Relaxed structures: amorphous SiO2/HfO2 with an oxide layer of 75% Ba and 25% Al

Each slab has the added oxide between SiO2 below and HfO2 above. Learned potentials melted, quenched and relaxed it. DFT then relaxed only its middle, for up to 12 steps.

A slab (Al2Ba6Hf24O105Si24), relaxed in r2SCAN:
161
Lattice="10.5 0 0 0 10.5 0 0 0 29" pbc="T T F"
O 3.771 7.743 5.009
O 9.585 5.311 5.112
O 9.465 2.635 5.235
O 9.933 0.17 5.287
O 1.26 6.575 5.286
O 5.697 9.625 5.289
O 1.648 9.165 5.387
O 7.476 1.032 5.65
Si 2.315 7.725 5.705
O 9.752 8.157 5.665
O 6.062 6.858 5.78
Si 5.131 8.196 5.796
Si 10.224 6.617 5.85
Si 9.016 1.282 6.003
O 4.958 1.707 5.986
Si 9.757 3.975 6.04
Si 0.182 9.459 6.003
Si 6.038 0.501 6.112
O 5.662 4.224 6.354
O 0.708 3.971 6.758
Si 4.71 3.021 6.924
O 3.136 3.356 6.952
Si 5.891 5.716 6.954
O 8.655 4.036 7.229
O 2.402 7.455 7.315
O 9.818 6.382 7.422
O 4.741 8.423 7.367
O 9.345 1.273 7.624
O 0.458 9.829 7.579
O 6.136 0.165 7.672
Si 1.774 3.389 7.823
O 4.539 5.926 7.846
O 7.151 5.95 7.943
Si 8.667 5.42 8.063
Si 3.788 7.325 8.122
O 1.317 1.88 8.254
Si 0.189 0.711 8.412
O 5.104 2.772 8.468
Si 5.455 9.631 8.637
O 2.469 3.941 9.189
O 4.162 10.265 9.239
O 6.504 8.738 9.384
O 9.132 5.08 9.558
O 3.761 7.714 9.628
Si 3.893 3.213 9.73
O 8.967 8.002 9.926
O 10.49 0.404 9.952
O 1.193 7.821 10.177
O 3.477 1.834 10.512
Si 7.65 8.768 10.558
O 4.416 4.383 10.732
Si 3.938 0.247 10.828
Si 2.669 7.976 10.833
Si 10.257 7.797 10.924
O 8.123 10.285 10.878
Si 9.149 5.099 11.195
Si 9.677 0.059 11.325
O 2.859 9.536 11.287
O 7.649 5.414 11.668
O 10.096 6.372 11.669
O 5.181 0.247 11.751
O 9.761 3.746 11.777
O 2.934 6.677 11.757
O 7.105 7.997 11.821
O 10.229 9.114 11.892
Si 3.98 5.391 12.034
O 9.911 1.181 12.405
O 5.335 6.184 12.418
Si 6.911 6.556 12.59
Si 9.469 2.671 13.046
Ba 5.489 2.397 13.216
O 3.479 4.496 13.224
O 7.922 2.684 13.395
O 7.339 6.641 14.087
O 10.436 2.948 14.275
Ba 1.107 5.264 14.788
Ba 1.255 0.247 15.23
Ba 4.979 5.726 15.41
O 0.783 7.865 15.405
O 5.514 2.985 15.593
Ba 8.224 3.387 16.122
Ba 8.728 7.744 16.105
O 9.836 0.125 16.585
O 3.222 1.404 16.629
O 2.82 6.27 16.65
O 9.944 5.42 16.662
O 6.849 5.606 16.772
Al 1.771 7.704 16.815
Al 4.506 2.559 16.922
O 2.251 9.324 17.298
O 4.295 4.019 17.952
Hf 3.123 0.267 18.392
O 5.081 1.635 18.365
O 8.144 1.627 18.433
O 1.335 4.28 18.42
O 1.167 7.005 18.399
O 8.088 9.53 18.434
O 4.921 9.578 18.433
Hf 9.802 0.369 18.498
O 1.208 1.264 18.567
O 8.351 4.303 18.552
Hf 3.008 5.486 18.649
O 4.836 6.645 18.602
O 8.399 6.87 18.555
Hf 10.081 5.437 18.658
Hf 6.713 5.623 18.71
Hf 6.536 0.202 18.988
O 10.209 9.284 19.76
Hf 1.295 2.829 19.947
Hf 4.711 2.919 20.009
Hf 8.301 2.921 20.038
O 6.38 4.042 20.012
Hf 4.764 8.147 19.974
Hf 8.331 8.186 20.041
O 2.935 9.272 19.971
Hf 1.304 8.116 20.101
O 10.109 3.985 20.214
O 3.059 4.05 20.235
O 3.142 1.476 20.305
O 9.915 1.506 20.427
O 2.984 6.741 20.41
O 6.513 9.297 20.412
O 6.537 1.529 20.521
O 6.626 6.829 20.456
O 10.07 6.786 20.493
O 1.284 2.656 22.117
O 4.79 2.655 22.111
O 8.288 2.656 22.114
O 1.289 7.907 22.128
O 4.791 7.908 22.128
O 8.292 7.91 22.129
O 1.288 0.129 22.315
O 4.789 0.128 22.314
O 8.289 0.129 22.322
O 1.29 5.381 22.315
O 4.79 5.381 22.311
O 8.289 5.384 22.316
Hf 3.039 1.245 22.598
Hf 6.538 1.244 22.599
Hf 10.038 1.247 22.603
Hf 3.04 6.498 22.608
Hf 6.539 6.499 22.608
Hf 10.04 6.499 22.61
Hf 1.288 3.91 23.701
Hf 4.789 3.908 23.696
Hf 8.287 3.908 23.7
Hf 1.288 9.163 23.71
Hf 4.788 9.162 23.711
Hf 8.289 9.161 23.714
O 3.04 2.617 24.067
O 6.537 2.614 24.068
O 10.035 2.616 24.075
O 3.04 5.057 24.129
O 6.536 5.056 24.129
O 10.038 5.057 24.129
O 3.039 7.869 24.081
O 6.54 7.866 24.083
O 10.041 7.869 24.085
O 3.038 10.312 24.132
O 6.535 10.31 24.135
O 10.04 10.312 24.136

A slab (Al2Ba6Hf24O105Si24), relaxed in r2SCAN:
161
Lattice="10.5 0 0 0 10.5 0 0 0 29" pbc="T T F"
O 0.125 0.099 5.022
O 0.422 7.996 5.08
O 2.744 9.601 5.229
O 8.546 9.056 5.326
O 8.246 1.367 5.447
Si 1.164 9.407 5.488
O 7.656 3.997 5.631
O 8.871 6.288 5.589
Si 9.131 0.048 5.729
Si 9.46 7.758 5.81
O 4.395 0.877 6.179
O 6.388 6.367 6.166
O 4.925 8.612 6.244
Si 7.792 2.586 6.436
Si 7.702 5.45 6.365
Si 3.871 9.848 6.414
O 3.899 6.18 6.886
Si 5.206 7.167 6.927
O 3.931 3.467 6.99
O 6.352 2.299 7.09
O 1.158 9.436 7.1
Si 4.771 2.083 7.222
O 9.624 7.905 7.445
O 9.299 10.493 7.358
O 8.867 2.793 7.647
Si 3.706 4.853 7.822
Si 10.282 9.322 7.906
O 7.91 5.144 7.971
O 3.472 9.816 8.002
O 2.251 5.004 8.521
O 5.641 7.363 8.492
O 4.45 1.598 8.735
Si 8.786 3.986 8.758
O 10.344 4.087 9.106
O 4.823 5.035 9.056
Si 3.963 0.17 9.278
O 0.407 6.517 9.401
O 10.415 9.172 9.528
Si 1.072 5.033 9.624
Si 5.232 6.469 9.786
O 7.997 3.571 10.072
O 5.207 10.123 10.146
O 2.623 0.243 10.195
Si 0.055 7.745 10.356
O 3.862 6.979 10.52
O 6.515 6.692 10.814
O 7.144 1.369 10.992
O 7.466 9.224 10.982
O 1.413 4.563 11.102
Ba 10.006 1.77 11.15
O 9.182 7.364 11.19
Si 6.414 10.441 11.198
Si 7.171 3.041 11.434
O 1.303 7.772 11.386
Si 7.591 7.705 11.535
O 5.752 3.66 11.623
Si 2.913 7.474 11.769
Si 2.725 10.422 11.786
O 3.406 8.998 12.097
O 1.222 10.486 12.343
O 3.694 1.099 12.353
O 8.293 3.165 12.584
O 5.902 10.29 12.727
Ba 3.756 3.975 12.962
O 2.925 6.488 12.989
Ba 0.228 5.78 13.216
O 7.4 7.631 13.154
Si 4.769 0.637 13.522
O 9.624 0.818 13.484
Si 0.607 0.406 13.843
O 1.535 1.733 14.113
O 5.387 1.879 14.309
O 3.92 10.352 14.643
Si 7.938 7.919 14.696
O 9.444 7.375 14.778
O 0.815 9.748 14.927
O 1.282 4.16 14.958
Ba 8.083 2.048 15.086
O 7.921 9.467 15.222
Si 1.479 2.617 15.5
O 3.943 5.316 15.521
O 1.445 6.799 15.502
O 7.031 7.153 15.847
Ba 4.007 8.015 15.799
Al 2.191 5.321 15.92
O 3.042 2.668 16.023
Hf 0.313 8.289 16.14
Hf 4.464 1.103 16.272
O 0.304 2.076 16.411
O 5.616 10.012 16.708
O 5.643 2.587 16.823
Hf 4.54 4.201 17.087
Hf 7.429 9.487 17.201
Al 7.365 6.365 17.438
O 1.76 8.607 17.45
O 2.444 4.879 17.585
O 9.378 8.607 17.587
O 8.827 5.447 17.685
O 8.026 0.785 17.846
O 6.205 5.126 17.865
O 3.404 0.876 17.95
O 7.011 7.862 18.444
O 4.084 7.793 18.488
Ba 0.694 1.088 18.787
O 4.301 4.186 19.072
O 0.564 3.656 19.324
O 0.384 6.585 19.319
Hf 2.119 8.029 19.319
Hf 9.545 4.891 19.423
Hf 2.354 4.485 19.568
O 5.875 10.22 19.571
Hf 4.179 0.99 19.744
Hf 7.407 1.114 19.698
Hf 9.459 8.122 19.669
Hf 5.371 8.128 19.838
O 0.576 9.207 19.831
O 5.767 2.287 19.888
O 8.145 3.173 20.03
Hf 6.062 4.452 19.95
O 3.243 9.672 20.234
O 8.372 9.839 20.237
O 2.868 2.561 20.261
O 2.814 6.299 20.291
O 8.441 6.34 20.297
O 5.811 6.298 20.391
O 4.428 1.037 21.868
O 9.681 1.039 21.88
O 4.429 4.544 21.873
O 9.68 4.541 21.881
O 4.428 8.037 21.87
O 9.681 8.036 21.88
O 1.902 1.037 22.066
O 7.153 1.038 22.07
O 1.899 4.541 22.061
O 7.154 4.539 22.07
O 1.898 8.035 22.067
O 7.153 8.039 22.073
Hf 3.018 2.79 22.348
Hf 8.271 2.788 22.361
Hf 3.019 6.289 22.353
Hf 8.271 6.29 22.364
Hf 3.017 9.787 22.35
Hf 8.269 9.789 22.362
Hf 0.436 1.037 23.461
Hf 5.679 1.037 23.455
Hf 0.437 4.538 23.462
Hf 5.683 4.539 23.458
Hf 0.434 8.036 23.465
Hf 5.678 8.038 23.459
O 4.386 2.789 23.822
O 9.64 2.788 23.835
O 4.385 6.297 23.831
O 9.638 6.294 23.841
O 4.386 9.79 23.823
O 9.642 9.79 23.834
O 1.583 2.791 23.877
O 6.827 2.788 23.882
O 1.583 6.284 23.884
O 6.826 6.287 23.886
O 1.584 9.785 23.883
O 6.827 9.789 23.886

A slab (Al2Ba6Hf24O105Si24), relaxed in r2SCAN:
161
Lattice="10.5 0 0 0 10.5 0 0 0 29" pbc="T T F"
O 7.008 1.477 5.171
O 7.602 4.289 5.204
O 7.91 9.407 5.256
O 3.692 1.853 5.371
O 8.846 6.849 5.429
O 3.615 4.779 5.472
O 2.352 7.379 5.547
O 5.194 10.15 5.575
O 0.074 8.82 5.779
Si 6.789 10.482 5.815
Si 7.038 2.917 5.941
O 2.514 9.981 5.873
Si 9.007 8.393 5.982
Si 3.836 0.393 6.125
Si 3.943 3.288 6.126
Si 7.943 5.652 6.076
Si 2.973 6.073 6.294
Si 1.629 8.667 6.267
O 6.534 6.389 6.389
O 5.534 3.272 6.481
O 1.665 5.462 7.045
O 8.116 2.613 7.107
O 4.109 6.675 7.3
O 2.869 3.189 7.355
O 8.678 5.124 7.44
O 6.96 10.434 7.436
O 8.649 8.45 7.58
O 3.984 0.674 7.731
O 0.127 3.354 7.659
Si 5.672 6.67 7.72
Si 1.584 4.051 7.823
O 1.655 8.47 7.894
Si 9.042 3.619 7.955
O 6.181 8.06 8.416
Si 7.398 9.168 8.356
O 5.913 5.393 8.688
Si 3.836 0.531 9.326
O 1.811 4.401 9.402
O 8.708 3.456 9.505
Si 1.778 8.77 9.465
O 2.434 10.276 9.535
O 7.627 9.598 9.871
O 5.13 10.262 9.886
O 6.761 1.749 10.111
O 0.369 8.763 10.135
O 3.593 1.826 10.291
Si 5.665 5.309 10.311
O 2.895 7.961 10.338
Si 6.576 0.201 10.526
Si 8.224 2.358 10.619
O 5.155 3.832 10.618
O 9.003 1.046 10.933
Si 1.466 4.217 10.982
O 4.712 6.41 10.99
O 7.048 5.46 11.141
Ba 9.082 7.333 11.105
O 0.467 3.052 11.292
Si 4.108 2.9 11.384
Ba 0.738 0.493 11.457
O 0.908 5.635 11.603
Si 3.747 7.536 11.633
O 2.878 3.868 11.825
O 7.995 3.223 11.979
O 6.478 10.459 12.102
Si 7.399 4.629 12.519
O 4.573 8.701 12.462
O 4.705 2.174 12.745
O 7.159 7.971 12.74
O 2.791 6.956 12.816
Si 1.175 6.516 13.021
Si 6.119 9.122 12.962
O 0.148 7.715 13.087
O 8.505 5.4 13.327
O 6.101 4.171 13.435
Ba 10.192 3.446 13.714
O 1.165 0.856 13.827
Si 5.801 2.628 13.952
O 7.139 1.811 14.243
O 1.179 5.513 14.275
O 6.115 9.675 14.53
Ba 3.323 0.057 14.755
Ba 3.655 5.016 14.777
Ba 8.252 7.355 14.956
O 9.001 10.26 15.033
Al 7.377 0.342 15.177
Al 0.098 0.494 15.154
O 4.95 2.564 15.345
O 5.679 6.163 15.631
O 0.063 2.151 15.825
O 1.193 10.022 16.149
O 6.875 0.529 16.919
O 4.291 0.613 17.39
O 6.745 4.171 17.364
O 1.525 4.321 17.429
O 4.237 4.252 17.389
O 9.577 7.611 17.43
O 6.894 7.852 17.391
Hf 5.521 2.563 17.472
O 9.483 4.346 17.502
Hf 5.663 6.037 17.516
O 1.594 7.54 17.506
O 4.344 7.854 17.485
Hf 0.192 2.664 17.669
Hf 0.37 9.255 17.741
O 9.857 0.647 17.76
Hf 5.663 9.445 17.801
Hf 0.394 5.946 17.956
O 1.871 2.233 18.772
O 7.037 2.291 18.916
Hf 2.973 4.215 18.938
Hf 8.078 4.176 18.949
Hf 3.127 0.701 19.041
Hf 8.302 0.696 18.993
Hf 3.015 7.665 18.977
Hf 8.211 7.71 18.99
O 1.902 9.587 19.003
O 7.108 5.976 19.109
O 7.079 9.558 19.217
O 4.38 2.488 19.346
O 9.527 2.536 19.447
O 1.821 5.912 19.383
O 4.319 5.965 19.366
O 9.601 6.002 19.499
O 9.598 9.333 19.475
O 4.418 9.477 19.476
O 3.2 0.719 21.11
O 8.449 0.701 21.11
O 3.2 4.213 21.103
O 8.449 4.202 21.104
O 3.199 7.721 21.107
O 8.449 7.705 21.108
O 0.479 0.712 21.306
O 5.729 0.71 21.303
O 0.479 4.209 21.305
O 5.729 4.21 21.299
O 0.477 7.714 21.307
O 5.729 7.713 21.301
Hf 4.613 2.46 21.589
Hf 9.865 2.459 21.591
Hf 4.617 5.961 21.585
Hf 9.867 5.959 21.59
Hf 4.612 9.462 21.592
Hf 9.863 9.461 21.594
Hf 1.949 0.715 22.697
Hf 7.198 0.705 22.694
Hf 1.954 4.212 22.692
Hf 7.201 4.205 22.689
Hf 1.951 7.715 22.694
Hf 7.2 7.705 22.692
O 0.804 2.464 23.122
O 3.247 2.468 23.065
O 6.052 2.458 23.116
O 8.494 2.453 23.062
O 8.498 5.949 23.063
O 0.809 5.964 23.116
O 3.25 5.965 23.058
O 6.056 5.958 23.113
O 0.802 9.467 23.123
O 3.245 9.466 23.067
O 6.051 9.458 23.12
O 8.494 9.45 23.068

A slab (Al2Ba6Hf24O105Si24), relaxed in r2SCAN:
161
Lattice="10.5 0 0 0 10.5 0 0 0 30" pbc="T T F"
O 0.666 5.363 5.487
O 9.705 2.914 5.569
O 4.953 0.424 5.928
O 2.442 7.147 5.857
O 10.183 0.298 5.996
O 7.594 1.298 6.007
O 0.193 8.203 6.094
O 2.316 9.972 6.094
Si 9.18 1.547 6.346
Si 10.303 4.247 6.303
O 4.221 5.457 6.335
Si 0.956 6.766 6.311
O 5.508 2.968 6.463
Si 6.073 1.426 6.61
O 6.653 5.391 6.601
O 4.506 8.368 6.556
Si 0.749 9.684 6.559
Si 3.874 9.891 6.631
O 9.153 5.271 6.762
Si 3.725 6.947 6.793
Si 5.353 4.503 6.98
O 0.578 3.699 7.624
Si 7.882 5.614 7.606
O 9.308 1.839 7.944
O 0.909 6.389 7.91
O 6.154 0.969 8.176
O 0.769 9.697 8.193
O 3.804 10.355 8.195
O 7.91 7.113 8.257
O 3.369 6.848 8.389
O 5.13 4.514 8.601
Si 10.492 2.656 8.72
O 7.689 4.542 8.827
Si 4.909 0.551 9.145
O 1.204 1.643 9.098
Si 2.011 6.292 9.095
Si 0.736 0.128 9.493
O 2.368 4.833 9.727
Si 6.308 4.772 9.712
O 4.294 1.922 9.778
O 9.761 3.334 9.943
Si 8.124 6.929 9.932
O 9.677 0.11 9.992
O 9.339 5.918 10.38
O 6.675 6.231 10.389
O 1.469 7.173 10.359
O 5.457 10.177 10.398
O 8.36 8.357 10.644
O 1.637 10.135 10.718
O 5.844 3.83 10.941
Si 4.707 2.665 11.142
Si 9.683 4.46 11.109
Si 8.931 9.795 11.162
Si 2.292 4.507 11.314
O 0.759 4.181 11.666
O 7.69 0.152 11.755
O 3.373 3.384 11.769
Si 6.026 0.075 11.903
Si 1.549 7.077 11.99
O 5.388 1.612 12.161
O 2.647 5.848 12.219
O 8.698 4.068 12.265
O 10.076 9.648 12.336
Si 1.258 9.894 12.299
O 2.01 8.475 12.624
O 0.167 6.662 12.71
O 1.673 0.572 13.245
O 5.679 9.724 13.166
Ba 10.219 2.276 13.73
Ba 6.752 4.853 13.873
Si 10.289 6.096 14.227
O 0.231 4.571 14.433
O 8.756 6.392 14.6
Ba 7.676 8.783 14.76
Ba 3.893 0.639 14.873
Ba 2.789 4.884 14.947
O 5.599 6.961 15.029
O 4.776 3.48 15.199
O 0.794 6.844 15.291
O 7.331 2.714 15.724
O 2.007 2.292 15.792
O 2.979 8.798 15.915
O 9.982 2.566 16.343
O 5.887 9.572 16.313
Hf 4.642 7.843 16.449
O 10.181 9.096 16.577
Hf 1.341 8.041 16.796
Al 8.406 2.136 16.939
Hf 5.701 3.293 16.861
Si 0.973 2.328 16.989
Ba 9.414 5.225 17.191
O 3.406 6.285 17.158
O 8.218 0.529 17.535
O 6.513 5.007 17.469
O 5.283 1.462 17.773
O 0.751 1.154 18.083
O 1.265 3.587 18.062
Hf 6.345 10.166 18.229
O 1.004 6.503 18.341
O 8.058 3.111 18.36
O 4.88 8.662 18.371
O 4.292 3.755 18.453
O 7.983 8.788 18.46
Hf 9.828 9.919 18.458
O 1.237 9.084 18.578
Hf 2.696 5.01 18.702
Al 6.849 4.976 19.215
O 8.42 5.834 19.399
Hf 4.68 2.223 19.819
O 6.437 1.034 19.924
O 2.949 1.347 19.94
O 6.041 6.403 19.892
O 9.712 0.832 20.011
Hf 1.13 2.262 19.99
O 2.994 6.434 20.04
Hf 1.312 7.74 20.029
Hf 8.216 2.164 20.126
Hf 7.889 7.599 20.068
Hf 4.581 7.756 20.115
O 9.834 8.527 20.312
O 6.413 3.673 20.406
O 2.504 3.824 20.435
O 9.885 3.409 20.523
O 6.303 8.904 20.543
O 2.871 8.887 20.58
O 1.083 7.704 22.143
O 8.076 7.705 22.147
O 1.074 2.454 22.161
O 4.577 2.451 22.157
O 8.076 2.455 22.156
O 4.577 7.703 22.154
O 1.082 4.979 22.346
O 4.58 4.979 22.346
O 8.08 4.982 22.344
O 1.08 10.234 22.34
O 8.078 10.232 22.347
O 4.581 10.23 22.353
Hf 2.83 3.863 22.64
Hf 6.33 3.865 22.635
Hf 9.829 3.867 22.641
Hf 2.829 9.116 22.632
Hf 6.33 9.117 22.637
Hf 9.829 9.12 22.626
Hf 1.079 1.199 23.741
Hf 4.58 1.202 23.742
Hf 8.08 1.204 23.74
Hf 4.581 6.45 23.737
Hf 1.083 6.456 23.729
Hf 8.081 6.455 23.732
O 2.829 2.496 24.116
O 6.327 2.496 24.111
O 9.823 2.499 24.118
O 2.824 7.748 24.107
O 6.333 7.745 24.109
O 9.831 7.75 24.097
O 2.826 0.053 24.16
O 6.332 0.054 24.168
O 9.832 0.055 24.157
O 2.832 5.305 24.162
O 6.331 5.304 24.16
O 9.831 5.31 24.16

A slab (Al2Ba6Hf24O105Si24), relaxed in r2SCAN:
161
Lattice="10.5 0 0 0 10.5 0 0 0 30" pbc="T T F"
O 9.567 7.525 5.429
O 6.724 8.22 5.408
O 1.742 6.793 5.885
O 4.538 7.1 5.929
Si 8.147 7.855 6.197
Si 5.357 8.448 6.346
Si 0.199 6.823 6.407
O 7.968 3.675 6.577
O 10.166 5.298 6.657
Si 3.17 6.574 6.657
O 4.016 9.436 6.688
O 6.979 1.038 6.87
O 5.403 3.307 6.858
O 3.407 5.007 6.909
O 7.877 6.436 7.042
O 8.493 9.266 6.979
Si 6.842 2.643 7.205
Si 8.683 5.002 7.263
O 6.141 8.973 7.703
Si 7.304 10.127 7.691
Si 4.506 4.257 7.824
O 0.11 7.643 7.809
O 3.148 7.397 8.062
Si 3.329 9.028 8.136
O 1.824 9.548 8.386
O 5.345 5.358 8.738
O 6.963 2.756 8.815
O 3.683 3.305 8.835
O 8.854 4.557 8.836
Si 0.592 8.653 8.973
O 7.638 0.006 9.217
O 9.391 1.949 9.463
O 4.172 9.455 9.452
O 10.077 9.801 9.456
Si 8.292 3.205 9.652
Si 9.055 0.412 9.948
O 1.012 7.696 10.199
Si 5.222 5.794 10.297
Si 3.454 3.341 10.448
O 6.684 8.461 10.424
Si 5.106 8.803 10.58
O 8.989 7.081 10.706
O 4.5 7.243 10.718
O 1.925 3.667 10.839
O 4.354 4.62 10.996
O 6.68 5.941 10.966
O 3.962 1.929 11.075
O 7.755 3.313 11.191
Si 10.497 7.127 11.324
Si 7.496 7.322 11.267
O 9.161 0.185 11.559
O 4.991 9.936 11.735
O 0.505 5.715 11.868
Si 4.666 0.969 12.19
Si 1.268 4.288 12.222
O 10.42 8.267 12.467
O 6.021 1.744 12.656
Si 6.987 3.127 12.674
O 0.117 3.24 12.689
Si 10.045 9.866 12.676
O 7.442 7.739 12.817
O 1.021 0.018 12.867
O 6.124 4.3 13.312
O 2.408 4.543 13.292
O 3.572 0.772 13.42
Ba 4.149 6.401 13.388
O 8.212 2.82 13.738
O 2.878 8.657 13.7
Si 2.344 10.157 13.78
O 9.044 9.715 13.927
Si 9.821 2.978 14.088
Si 7.868 8.563 14.23
O 10.206 1.609 14.836
O 6.619 9.388 14.761
Ba 3.865 3.232 15.06
O 10.053 4.252 15.079
O 8.514 7.452 15.174
O 1.967 10.382 15.349
Ba 0.543 7.591 15.544
Ba 7.346 5.276 15.676
O 4.832 6.314 15.79
Ba 4.517 9.12 16.036
Ba 7.673 0.99 16.176
O 2.29 5.338 16.3
Hf 0.644 0.899 16.557
O 1.976 2.44 16.587
O 5.894 3.146 16.564
Hf 0.824 4.112 16.768
O 9.748 9.868 16.835
Al 3.694 6.206 17.145
O 2.62 7.778 17.163
O 9.921 2.441 17.351
O 10.049 5.242 17.918
O 7.226 9.678 18.037
O 1.13 0.004 18.44
O 4.78 7.166 18.43
Hf 5.921 3.475 18.481
O 3.984 4.777 18.46
O 7.431 4.892 18.512
O 7.456 2.281 18.718
Hf 9.176 9.093 18.655
O 4.084 9.767 18.651
O 1.375 4.035 18.776
O 0.26 7.709 18.828
Hf 9.073 3.433 18.88
Hf 2.171 8.703 18.87
O 4.439 2.328 19.244
Hf 5.972 8.678 19.234
O 7.928 7.635 19.287
Al 2.908 3.408 19.452
Hf 0.716 5.756 19.731
O 2.418 7.033 19.973
Hf 4.012 0.601 20.223
Hf 4.23 6.045 20.2
Hf 0.612 0.88 20.302
O 2.329 1.928 20.285
O 9.875 2.337 20.251
Hf 7.469 5.976 20.254
O 9.622 9.908 20.401
O 9.393 5.029 20.495
O 5.84 4.637 20.553
O 2.631 4.66 20.715
O 5.861 7.226 20.705
O 2.381 9.855 20.672
O 5.72 10.027 20.662
O 0.658 0.621 22.326
O 4.169 0.622 22.323
O 7.663 0.628 22.323
O 0.666 5.87 22.318
O 4.161 5.873 22.32
O 7.662 5.875 22.317
O 0.664 3.341 22.514
O 4.162 3.343 22.51
O 7.663 3.348 22.518
O 0.661 8.593 22.515
O 4.162 8.595 22.519
O 7.662 8.598 22.514
Hf 2.413 4.459 22.801
Hf 5.912 4.462 22.8
Hf 9.414 4.46 22.801
Hf 2.412 9.707 22.806
Hf 5.912 9.713 22.808
Hf 9.412 9.713 22.807
Hf 0.662 1.874 23.909
Hf 4.163 1.876 23.905
Hf 7.662 1.875 23.909
Hf 0.661 7.121 23.904
Hf 4.161 7.122 23.907
Hf 7.661 7.125 23.902
O 2.414 0.579 24.275
O 5.916 0.581 24.283
O 9.409 0.58 24.284
O 2.413 3.021 24.331
O 5.91 3.024 24.329
O 9.413 3.023 24.332
O 2.412 5.826 24.276
O 5.911 5.83 24.275
O 9.414 5.829 24.272
O 2.409 8.269 24.334
O 5.912 8.271 24.332
O 9.41 8.27 24.331

A slab (Al2Ba6Hf24O105Si24), relaxed in r2SCAN:
161
Lattice="10.5 0 0 0 10.5 0 0 0 29" pbc="T T F"
O 8.241 4.316 5.078
O 5.349 4.508 5.21
O 0.232 5.026 5.197
O 10.277 2.437 5.599
O 2.716 5.594 5.611
O 0.695 7.567 5.667
Si 9.689 3.949 5.783
O 0.072 10.287 5.846
Si 6.854 4.629 5.892
O 8.18 1.117 6.04
Si 1.188 6.043 6.015
O 2.595 9.152 6.026
Si 3.985 4.705 6.136
O 5.634 1.477 6.259
Si 0.996 9.025 6.334
Si 9.772 1.103 6.398
O 3.477 3.138 6.374
O 6.851 6.189 6.402
O 5.046 8.304 6.839
Si 7.044 1.832 6.954
O 6.988 3.467 7.044
Si 4.295 1.884 7.072
Si 3.743 9.258 7.176
Si 5.669 6.847 7.342
O 3.729 0.395 7.389
O 9.613 4.097 7.41
O 4.532 5.652 7.386
O 0.929 5.877 7.626
O 0.747 9.041 7.945
O 9.845 1.242 8.049
Si 10.188 5.199 8.449
O 7.288 1.22 8.45
O 4.702 2.615 8.456
O 3.22 8.6 8.569
O 8.946 6.193 8.733
O 6.398 7.083 8.767
Si 1.71 8.791 9.235
Si 8.766 1.335 9.285
Si 7.661 6.418 9.716
O 0.346 4.691 9.794
O 8.8 2.86 9.869
Ba 6.306 9.638 9.869
Si 4.043 2.738 9.954
O 2.868 3.863 9.995
O 1.453 10.12 10.076
O 3.434 1.245 10.187
O 8.688 0.148 10.321
O 0.964 2.19 10.295
O 7.206 4.937 10.309
O 1.509 7.624 10.304
Si 1.356 3.738 10.586
Si 1.928 0.97 10.74
O 7.784 7.515 10.837
Si 8.089 3.727 11.036
O 4.995 3.053 11.189
O 7.321 2.618 11.923
Si 1.73 7.242 11.911
O 9.064 4.546 12.02
O 1.128 4.101 12.147
O 2.959 6.307 12.164
O 6.085 9.274 12.214
O 1.952 0.907 12.31
O 0.242 6.607 12.258
Ba 5.417 6.578 12.458
Si 5.816 2.629 12.56
Ba 8.955 9.229 12.612
Si 10.42 5.065 12.721
O 1.848 8.577 12.876
O 5.374 1.166 13.082
Si 5.631 10.083 13.546
O 5.742 3.833 13.592
O 10.146 0.827 13.747
Si 1.207 1.122 13.737
O 4.23 9.278 13.982
O 10.351 5.088 14.315
Si 2.644 9.045 14.258
O 1.891 2.365 14.49
O 6.807 9.917 14.618
O 1.963 10.457 14.66
O 4.894 6.107 14.802
O 7.567 5.741 15.043
Al 6.057 4.823 15.053
Ba 2.547 5.115 15.193
O 2.324 8.088 15.516
O 9.689 8.065 15.691
Hf 9.351 6.124 15.783
Ba 8.605 0.555 16.046
O 4.308 0.905 16.215
Hf 2.412 1.544 16.335
O 5.751 3.911 16.471
O 1.378 3.326 16.733
Ba 5.523 7.733 16.73
O 0.717 6.212 16.814
Hf 0.838 8.225 16.984
O 1.187 0.145 17.157
O 8.913 2.604 17.73
O 8.987 5.417 17.669
O 4.005 5.602 17.927
Hf 5.067 0.573 18.047
O 4.016 9.365 17.957
O 3.533 2.338 18.061
Hf 0.062 3.941 18.054
O 9.812 9.396 18.149
O 6.884 10.091 18.092
Hf 5.158 3.895 18.322
Al 0.202 0.421 18.781
O 6.196 2.112 18.788
O 7.151 7.481 18.809
O 1.783 7.74 18.762
O 0.58 2.167 18.922
O 1.523 4.414 19.395
O 6.794 4.449 19.369
Hf 8.216 9.134 19.396
Hf 8.025 2.535 19.478
Hf 2.871 5.941 19.49
Hf 8.181 5.917 19.493
Hf 2.962 9.252 19.605
Hf 2.404 2.375 19.716
O 1.589 0.234 19.849
O 9.116 0.632 19.898
O 4.14 0.561 19.987
O 9.326 4.097 19.994
O 3.951 4.049 20.073
O 4.012 7.544 20.124
O 9.348 7.531 20.092
O 2.884 2.326 21.688
O 8.133 2.319 21.689
O 2.883 5.821 21.688
O 8.132 5.823 21.688
O 2.882 9.319 21.687
O 8.132 9.322 21.689
O 0.163 2.32 21.884
O 5.412 2.321 21.886
O 0.161 5.816 21.885
O 5.412 5.822 21.883
O 0.159 9.319 21.885
O 5.412 9.322 21.885
Hf 4.3 0.57 22.169
Hf 9.548 0.571 22.171
Hf 4.298 4.072 22.171
Hf 9.548 4.068 22.172
Hf 4.298 7.572 22.17
Hf 9.547 7.568 22.17
Hf 1.636 2.32 23.274
Hf 6.885 2.32 23.275
Hf 1.635 5.818 23.275
Hf 6.884 5.821 23.273
Hf 1.634 9.319 23.272
Hf 6.886 9.321 23.276
O 2.932 0.572 23.64
O 8.182 0.574 23.646
O 2.932 4.074 23.647
O 8.179 4.071 23.643
O 2.933 7.57 23.645
O 8.183 7.571 23.647
O 0.491 0.57 23.697
O 5.74 0.57 23.7
O 0.489 4.069 23.701
O 5.738 4.072 23.698
O 0.491 7.569 23.695
O 5.741 7.573 23.697
